Relaxed structures from a DFT study of these cases:
- the reaction C6H9* + H2O → hexyne + OH* at a full inhibitor layer of 3-hexyne (bound by hexyne → C6H9* + ½ H2; 3.2 per nm²) on bare Ru(0001)
- H2O adsorbed on a full inhibitor layer of 3-hexyne (bound by hexyne → C6H9* + ½ H2; 3.2 per nm²) on bare Ru(0001)

They can include metastable forms and reference structures, such as a clean host or a free molecule. Learned potentials proposed many of the starting structures, and made any amorphous part.

A slab (C24H37ORu100), relaxed in r2SCAN+rVV10 with the first 50 atoms held:
162
Lattice="13.485 0 0 -6.7425 11.6784 0 0 0 27.5" pbc="T T F"
Ru 0 1.557 6
Ru 2.697 1.557 6
Ru 5.394 1.557 6
Ru 8.091 1.557 6
Ru 10.788 1.557 6
Ru -1.349 3.893 6
Ru 1.348 3.893 6
Ru 4.045 3.893 6
Ru 6.742 3.893 6
Ru 9.439 3.893 6
Ru -2.697 6.229 6
Ru 0 6.229 6
Ru 2.697 6.229 6
Ru 5.394 6.229 6
Ru 8.091 6.229 6
Ru -4.046 8.564 6
Ru -1.349 8.564 6
Ru 1.348 8.564 6
Ru 4.045 8.564 6
Ru 6.742 8.564 6
Ru -5.394 10.9 6
Ru -2.697 10.9 6
Ru 0 10.9 6
Ru 2.697 10.9 6
Ru 5.394 10.9 6
Ru 1.348 0.779 8.126
Ru 4.045 0.779 8.126
Ru 6.742 0.779 8.126
Ru 9.439 0.779 8.126
Ru 12.136 0.779 8.126
Ru 0 3.114 8.126
Ru 2.697 3.114 8.126
Ru 5.394 3.114 8.126
Ru 8.091 3.114 8.126
Ru 10.788 3.114 8.126
Ru -1.349 5.45 8.126
Ru 1.348 5.45 8.126
Ru 4.045 5.45 8.126
Ru 6.742 5.45 8.126
Ru 9.439 5.45 8.126
Ru -2.697 7.786 8.126
Ru 0 7.786 8.126
Ru 2.697 7.786 8.126
Ru 5.394 7.786 8.126
Ru 8.091 7.786 8.126
Ru -4.046 10.121 8.126
Ru -1.349 10.121 8.126
Ru 1.348 10.121 8.126
Ru 4.045 10.121 8.126
Ru 6.742 10.121 8.126
Ru 2.713 1.57 10.247
Ru 8.102 1.556 10.237
Ru 10.793 1.573 10.235
Ru 1.344 3.896 10.214
Ru 4.044 3.884 10.232
Ru 9.435 3.909 10.218
Ru 0.001 6.234 10.245
Ru 2.695 6.23 10.248
Ru -4.043 8.562 10.215
Ru -1.337 8.571 10.23
Ru 4.046 8.565 10.239
Ru -5.387 10.874 10.243
Ru 0.015 10.894 10.225
Ru 5.399 10.903 10.241
Ru -0.021 1.561 10.251
Ru 5.413 1.578 10.251
Ru -1.36 3.883 10.25
Ru 6.727 3.873 10.265
Ru -2.69 6.232 10.265
Ru 5.387 6.213 10.262
Ru 8.105 6.244 10.28
Ru 1.362 8.567 10.256
Ru 6.755 8.568 10.254
Ru -2.699 10.891 10.252
Ru 2.699 10.914 10.257
Ru 1.406 0.786 12.249
Ru 4.025 0.758 12.272
Ru 9.451 0.776 12.333
Ru 2.687 3.076 12.341
Ru 8.078 3.117 12.342
Ru -1.304 5.462 12.298
Ru 1.329 5.471 12.272
Ru 6.757 5.494 12.294
Ru -2.599 7.747 12.349
Ru 0.012 7.782 12.292
Ru 2.678 7.805 12.301
Ru 5.422 7.79 12.282
Ru -1.307 10.107 12.266
Ru 1.368 10.121 12.291
Ru 4.002 10.078 12.284
Ru 6.712 10.153 12.304
Ru 6.751 0.728 12.385
Ru 0.044 3.135 12.384
Ru 10.719 3.163 12.38
Ru 4.044 5.549 12.378
Ru 9.471 5.51 12.365
Ru 8.024 7.756 12.393
Ru -4.009 10.144 12.38
Ru 12.188 0.681 12.451
Ru 5.404 3.142 12.727
C 11.976 2.511 13.841
C -3.984 8.501 13.783
C 10.927 1.571 13.881
C -3.942 7.089 13.922
C 6.429 1.937 14.079
C 3.583 3.142 14.135
C 7.121 3.134 14.14
C 4.277 4.334 14.054
O 6.121 11.136 14.059
H 5.027 0.411 14.514
C 6.099 0.642 14.518
C -0.373 3.053 14.519
C -3.786 9.736 14.506
H -6.609 11.53 14.516
C 4.393 5.638 14.574
H -1.101 5.085 14.706
H 5.395 6.046 14.71
H -2.75 9.881 14.827
H 0.244 2.316 15.037
H 7.589 5.001 15.036
H 3.616 11.559 15.033
C 10.387 0.968 15.164
H 3.223 1.304 15.155
H 9.716 5.381 15.216
H 9.349 1.29 15.271
C -0.49 4.359 15.262
H 2.364 5.814 15.274
C 9.736 6.47 15.295
C 3.26 2.374 15.385
C 7.268 4.007 15.354
H 0.489 4.812 15.424
H 3.3 7.304 15.385
H 7.717 9.82 15.36
H -4.881 11.362 15.421
C 3.354 6.217 15.497
C -4.786 10.272 15.503
H -0.133 10.466 15.465
H 1.18 11.631 15.462
H 2.224 2.644 15.629
H -2.731 6.728 15.613
C 0.101 11.529 15.563
H 6.294 4.13 15.836
H 9.259 3.372 15.927
H 7.71 6.904 15.963
H -0.971 4.222 16.242
C 8.735 6.958 16.339
H 12.185 0.922 16.373
C 11.165 1.306 16.429
H 5.165 2.303 16.425
C 8.261 3.44 16.362
H 3.593 6.001 16.546
H -4.462 10.077 16.532
H 6.553 0.169 16.573
H 11.214 2.383 16.597
C 4.141 2.633 16.601
H -4.556 7.993 16.608
H 7.963 2.439 16.683
H 4.164 3.695 16.852
H 8.315 4.075 17.248
H 8.803 6.357 17.247
H 10.679 0.852 17.295
H 3.756 2.091 17.468

A slab (C24H37ORu100), relaxed in r2SCAN+rVV10 with the first 50 atoms held:
162
Lattice="13.485 0 0 -6.7425 11.6784 0 0 0 27.5" pbc="T T F"
Ru 0 1.557 6
Ru 2.697 1.557 6
Ru 5.394 1.557 6
Ru 8.091 1.557 6
Ru 10.788 1.557 6
Ru -1.348 3.893 6
Ru 1.348 3.893 6
Ru 4.045 3.893 6
Ru 6.742 3.893 6
Ru 9.44 3.893 6
Ru -2.697 6.228 6
Ru 0 6.228 6
Ru 2.697 6.228 6
Ru 5.394 6.228 6
Ru 8.091 6.228 6
Ru -4.045 8.564 6
Ru -1.348 8.564 6
Ru 1.348 8.564 6
Ru 4.045 8.564 6
Ru 6.742 8.564 6
Ru -5.394 10.9 6
Ru -2.697 10.9 6
Ru 0 10.9 6
Ru 2.697 10.9 6
Ru 5.394 10.9 6
Ru 1.348 0.779 8.126
Ru 4.045 0.779 8.126
Ru 6.742 0.779 8.126
Ru 9.44 0.779 8.126
Ru 12.136 0.779 8.126
Ru 0 3.114 8.126
Ru 2.697 3.114 8.126
Ru 5.394 3.114 8.126
Ru 8.091 3.114 8.126
Ru 10.788 3.114 8.126
Ru -1.348 5.45 8.126
Ru 1.348 5.45 8.126
Ru 4.045 5.45 8.126
Ru 6.742 5.45 8.126
Ru 9.44 5.45 8.126
Ru -2.697 7.786 8.126
Ru 0 7.786 8.126
Ru 2.697 7.786 8.126
Ru 5.394 7.786 8.126
Ru 8.091 7.786 8.126
Ru -4.045 10.121 8.126
Ru -1.348 10.121 8.126
Ru 1.348 10.121 8.126
Ru 4.045 10.121 8.126
Ru 6.742 10.121 8.126
Ru 0.01 1.56 10.225
Ru 8.106 1.557 10.242
Ru 10.79 1.56 10.232
Ru 1.341 3.902 10.211
Ru 4.04 3.883 10.233
Ru 9.442 3.907 10.23
Ru -0.001 6.232 10.248
Ru -4.047 8.561 10.215
Ru -1.341 8.571 10.229
Ru 4.037 8.558 10.23
Ru 6.752 8.566 10.234
Ru -2.693 10.89 10.25
Ru 0.015 10.893 10.231
Ru 5.395 10.899 10.235
Ru 2.701 1.568 10.252
Ru 5.41 1.579 10.255
Ru -1.361 3.884 10.251
Ru 6.731 3.876 10.266
Ru -2.689 6.236 10.267
Ru 2.698 6.232 10.254
Ru 5.392 6.208 10.271
Ru 8.098 6.237 10.271
Ru 1.361 8.57 10.259
Ru -5.388 10.887 10.262
Ru 2.691 10.909 10.256
Ru 1.353 0.77 12.281
Ru 4.019 0.757 12.271
Ru 9.468 0.778 12.35
Ru 12.161 0.757 12.321
Ru 2.683 3.071 12.334
Ru 8.085 3.12 12.347
Ru -1.313 5.467 12.3
Ru 1.326 5.471 12.274
Ru 6.761 5.487 12.301
Ru 0.008 7.781 12.294
Ru 2.643 7.787 12.3
Ru 5.422 7.813 12.29
Ru -1.304 10.106 12.273
Ru 1.366 10.12 12.289
Ru 4.059 10.082 12.303
Ru 6.709 10.14 12.296
Ru 6.749 0.728 12.382
Ru 0.032 3.138 12.379
Ru 10.724 3.116 12.389
Ru 4.034 5.536 12.384
Ru 9.464 5.506 12.351
Ru 8.064 7.736 12.376
Ru -2.614 7.756 12.362
Ru -4.022 10.15 12.362
Ru 5.395 3.129 12.72
C 12.023 2.428 13.838
C -4.012 8.568 13.794
C 11.02 1.443 13.918
C -3.965 7.161 13.935
O 5.335 9.329 13.876
C 4.231 4.288 14.048
C 6.444 1.966 14.075
C 3.587 3.068 14.128
C 7.11 3.179 14.131
C 6.196 0.665 14.543
C -0.367 3.058 14.511
C -3.924 9.822 14.503
H 5.146 0.36 14.568
C 4.315 5.594 14.573
H -1.269 5.016 14.718
H 5.306 6.013 14.74
H 5.181 9.321 14.827
H -2.935 10.03 14.918
H 0.317 2.37 15.008
H 7.543 5.055 15.031
H 3.328 11.553 15.003
H 3.299 1.21 15.145
H 7.485 9.87 15.068
C 10.61 0.799 15.229
H 9.647 5.452 15.231
H 2.272 5.701 15.239
H -5.201 11.433 15.187
C 7.259 4.048 15.344
C -0.614 4.332 15.278
C 9.686 6.54 15.306
C -5.063 10.358 15.341
C 3.29 2.281 15.372
H 3.142 7.227 15.355
H 0.243 10.564 15.45
H 8.081 0.266 15.498
H 0.316 4.863 15.487
C 3.241 6.144 15.477
H 2.243 2.504 15.615
H -2.781 6.781 15.639
C 0.296 11.648 15.578
H 5.809 11.587 15.583
H 9.909 1.454 15.751
H 9.273 3.413 15.815
H 6.298 4.137 15.859
H 7.657 7 15.938
C 11.798 0.479 16.133
H -1.117 4.128 16.235
C 8.302 3.49 16.308
C 8.677 7.053 16.33
H 5.192 2.29 16.423
H -4.886 10.201 16.412
H 12.276 1.386 16.506
H 3.465 5.945 16.533
H 6.685 0.209 16.589
C 4.155 2.578 16.593
H -4.607 8.093 16.58
H 8.014 2.493 16.651
H 4.133 3.641 16.839
H 4.73 11.569 16.994
H 8.406 4.132 17.184
H 8.725 6.469 17.25
H 3.787 2.024 17.46
